Relaxed point defects in Sc3SbTe3 (I4132)

Each is one defect in a periodic cell, named by the atoms that it adds and removes. Nearby atoms may have rearranged, and its site needn't be the most stable one. Unless it was free, the lattice is the bulk crystal's, which may come from another functional.

One interstitial O atom (OSb12Sc36Te36), relaxed in r2SCAN with the lattice free:
85
Lattice="-0.0198 -11.7682 -0.0157 0.0164 0.0157 11.772 -17.6149 17.646 17.657" pbc="T T T"
Sb -1.463 -7.401 1.466
Te -1.449 -1.525 1.456
Te -1.33 -10.316 4.342
Te -4.413 -7.35 4.397
Sc -1.49 -7.389 4.413
Sb -1.484 -4.434 4.395
Sc -1.474 -1.487 4.373
Te -1.509 -7.345 7.349
Sb -4.436 -4.416 7.336
Sc -1.481 -4.418 7.349
Sb -7.342 -1.468 7.333
Sc -4.395 -1.465 7.328
Te -1.467 -1.496 7.296
Te -4.428 1.469 7.347
Sc -4.412 4.403 7.343
Te -7.334 4.417 7.368
Sc -1.48 -7.374 10.28
Te -1.498 -4.452 10.281
Te -7.343 -4.413 10.262
Sc -4.422 -4.41 10.286
Te -10.275 -1.453 10.276
Sc -7.359 -1.481 10.285
Te -4.436 -1.477 10.254
Sb -7.362 1.47 10.274
Sc -4.418 1.454 10.261
Te -1.485 1.475 10.316
Te -10.285 4.383 10.301
Sc -7.361 4.421 10.287
Sb -4.41 4.404 10.299
Te -4.397 -4.443 13.224
Sc -1.48 -4.433 13.216
Te -7.387 -1.446 13.221
Sb -10.334 1.474 13.219
Sc -7.425 1.478 13.229
Te -4.532 1.479 13.208
Sc -10.28 4.428 13.23
Te -7.355 4.401 13.213
Sc -10.283 10.29 13.227
Sc -1.73 1.491 13.277
Sc -4.414 4.417 13.251
Sc -13.201 7.361 13.254
Te -10.287 7.358 13.28
Te -13.206 10.299 13.252
Te -13.227 1.488 16.135
Te -7.358 -4.381 16.191
Sc -4.424 -4.409 16.162
Sc -7.341 -1.46 16.152
Te -4.398 -1.484 16.176
Sc -10.301 1.495 16.179
Te -7.38 1.463 16.161
Sc -13.241 4.418 16.154
Te -10.32 4.423 16.151
Sb -13.246 7.376 16.224
Sc -10.275 7.36 16.198
Sc -13.23 10.321 16.169
Sb -10.275 10.309 16.174
Te -16.166 10.231 16.29
Sb -16.587 6.89 18.637
Sc -10.262 -1.456 19.109
Te -10.251 1.479 19.104
Sc -7.338 1.498 19.094
Te -13.272 4.566 19.096
Te -10.316 7.407 19.103
Sc -7.379 7.364 19.129
Te -13.144 10.436 19.075
Te -16.182 13.022 19.143
Sc -16.11 15.838 19.099
Sc -13.378 7.537 19.234
Sc -16.048 9.984 19.246
O -15.289 8.12 19.886
Sc -15.97 7.439 21.758
Sc -10.293 1.483 22.033
Sb -16.144 4.441 21.987
Sc -13.194 4.413 22.024
Te -13.222 1.498 22.06
Te -13.068 7.322 22.126
Te -16.195 10.335 22.147
Sc -16.142 13.245 22.057
Te -16.102 7.334 24.787
Sb -13.216 4.427 24.979
Sc -13.232 13.243 25.002
Te -16.158 13.264 24.974
Sc -16.144 16.175 24.966
Sc -16.134 7.39 27.598
Te -16.141 4.431 27.867
